Relaxed surfaces of Ni2N (P4/mmm)

Miller indices refer to the conventional cell with roughly a = 2.8 Å, c = 3.6 Å. A slab's termination, or an adsorbate's site, needn't be the most stable one. Unless it was free, the lattice is the bulk crystal's, which may come from another functional.

A (110) slab (8 N and 16 Ni atoms), relaxed in r2SCAN:
24
Lattice="3.6278 0 0 0 3.9288 0 0 0 27.7309" pbc="T T F"
N 1.814 0 6.948
Ni 0 0 7.042
Ni 1.814 1.964 7.03
Ni 1.814 0 8.933
Ni 0 1.964 8.941
N 1.814 1.964 8.948
Ni 0 0 10.903
N 1.814 0 10.925
Ni 1.814 1.964 10.904
Ni 1.814 0 12.879
Ni 0 1.964 12.875
N 1.814 1.964 12.892
N 1.814 0 14.839
Ni 0 0 14.856
Ni 1.814 1.964 14.852
Ni 1.814 0 16.826
Ni 0 1.964 16.828
N 1.814 1.964 16.806
Ni 0 0 18.79
N 1.814 0 18.783
Ni 1.814 1.964 18.798
Ni 1.814 0 20.7
Ni 0 1.964 20.689
N 1.814 1.964 20.783

A (210) slab (20 N and 40 Ni atoms), relaxed in r2SCAN with the first 24 atoms held:
60
Lattice="6.212 0 0 0 7.2556 0 0 0 25.7829" pbc="T T F"
Ni 5.591 1.814 10.717
Ni 5.591 5.442 10.717
Ni 1.242 0 11.338
N 1.242 1.814 11.338
Ni 1.242 3.628 11.338
N 1.242 5.442 11.338
Ni 3.106 1.814 11.96
Ni 3.106 5.442 11.96
Ni 4.97 0 12.581
N 4.97 1.814 12.581
Ni 4.97 3.628 12.581
N 4.97 5.442 12.581
Ni 0.621 1.814 13.202
Ni 0.621 5.442 13.202
Ni 2.485 0 13.823
N 2.485 1.814 13.823
Ni 2.485 3.628 13.823
N 2.485 5.442 13.823
Ni 4.348 1.814 14.444
Ni 4.348 5.442 14.444
Ni 0 0 15.066
N 0 1.814 15.066
Ni 0 3.628 15.066
N 0 5.442 15.066
N 3.231 1.824 7.089
N 3.231 5.431 7.089
Ni 3.578 0 7.258
Ni 1.565 1.316 7.33
Ni 1.565 5.94 7.33
Ni 2.967 3.628 7.393
Ni 4.618 2.011 8.251
Ni 4.618 5.244 8.251
N 0.271 1.806 8.531
N 0.271 5.449 8.531
Ni 6.094 0 8.596
Ni 0.328 3.628 8.692
Ni 1.886 1.838 9.572
Ni 1.886 5.417 9.572
Ni 3.82 0 9.979
N 3.78 1.815 10.039
N 3.78 5.441 10.039
Ni 3.72 3.628 10.068
Ni 1.854 1.828 15.713
Ni 1.854 5.428 15.713
Ni 3.78 0 16.227
N 3.71 1.814 16.278
N 3.71 5.441 16.278
Ni 3.703 3.628 16.353
Ni 5.598 1.858 17.007
Ni 5.598 5.398 17.007
Ni 1.209 3.628 17.54
Ni 1.145 0 17.577
N 1.237 1.817 17.563
N 1.237 5.439 17.563
Ni 3.036 1.6 18.114
Ni 3.036 5.656 18.114
Ni 4.822 0 18.65
Ni 4.831 3.628 18.643
N 4.753 1.819 18.717
N 4.753 5.437 18.717

A (100) slab (12 N and 24 Ni atoms), relaxed in r2SCAN:
36
Lattice="3.6278 0 0 0 5.5562 0 0 0 30.6486" pbc="T T F"
N 1.814 0 7.135
Ni 0 0 7.259
Ni 1.814 1.337 8.414
Ni 1.814 4.219 8.414
Ni 0 2.778 9.619
N 1.814 2.778 9.679
Ni 0 0 9.847
N 1.814 0 9.856
Ni 1.814 1.426 11.138
Ni 1.814 4.13 11.138
Ni 0 0 12.53
N 1.814 0 12.544
Ni 0 2.778 12.573
N 1.814 2.778 12.57
Ni 1.814 1.38 13.93
Ni 1.814 4.176 13.93
Ni 0 0 15.335
N 1.814 0 15.327
Ni 0 2.778 15.314
N 1.814 2.778 15.321
Ni 1.814 1.398 16.719
Ni 1.814 4.158 16.719
Ni 0 0 18.075
N 1.814 0 18.078
Ni 0 2.778 18.119
N 1.814 2.778 18.104
Ni 1.814 1.352 19.511
Ni 1.814 4.204 19.511
Ni 0 2.778 20.801
N 1.814 2.778 20.793
Ni 0 0 21.03
N 1.814 0 20.969
Ni 1.814 1.441 22.235
Ni 1.814 4.115 22.235
Ni 0 2.778 23.39
N 1.814 2.778 23.514

A (211) slab (20 N and 40 Ni atoms), relaxed in r2SCAN:
60
Lattice="5.3476 0 0 2.0357 8.909 0 0 0 25.7339" pbc="T T F"
N 5.294 1.679 7.024
Ni 2.055 8.883 7.25
Ni 4.824 8.633 7.366
N 6.275 7.463 7.484
Ni 4.002 1.946 8.157
Ni 1.21 2 8.201
Ni 5.046 6.366 8.192
Ni 2.431 6.566 8.174
N 3.729 5.263 8.702
N 2.642 0.877 8.758
Ni 5.036 3.974 9.331
Ni 2.488 4.097 9.272
Ni 3.461 8.596 9.439
Ni 6.103 8.47 9.451
N 1.198 2.98 9.869
N 2.264 7.333 9.961
Ni 6.373 6.106 10.439
Ni 2.743 1.787 10.469
Ni 5.356 1.75 10.546
Ni 3.697 6.146 10.489
N 4.121 0.543 11.124
N 5.132 4.964 11.09
Ni 1.227 3.794 11.672
Ni 3.899 3.803 11.726
Ni 2.202 8.199 11.709
Ni 4.903 8.27 11.71
N 2.662 2.602 12.269
N 3.698 7.041 12.273
Ni 1.424 1.405 12.83
Ni 5.172 5.873 12.829
Ni 4.08 1.387 12.905
Ni 2.48 5.855 12.904
N 0.206 0.219 13.461
N 1.243 4.658 13.465
Ni 5.353 3.458 14.008
Ni 6.384 7.899 14.024
Ni 3.738 7.971 14.025
Ni 2.678 3.466 14.062
N 4.12 2.297 14.644
N 5.13 6.717 14.61
Ni 5.555 1.114 15.245
Ni 3.896 5.51 15.188
Ni 2.879 1.154 15.294
Ni 6.509 5.473 15.265
N 3.676 8.836 15.773
N 2.706 4.28 15.865
Ni 2.479 7.573 16.295
Ni 5.185 7.699 16.282
Ni 4.216 3.286 16.403
Ni 1.416 3.163 16.462
N 5.523 1.997 17.032
N 6.61 6.383 16.976
Ni 4.206 0.894 17.542
Ni 2.694 5.26 17.533
Ni 1.473 0.694 17.559
Ni 5.25 5.314 17.577
N 5.012 8.706 18.25
Ni 6.464 7.536 18.368
Ni 3.885 7.287 18.484
N 3.958 5.581 18.71
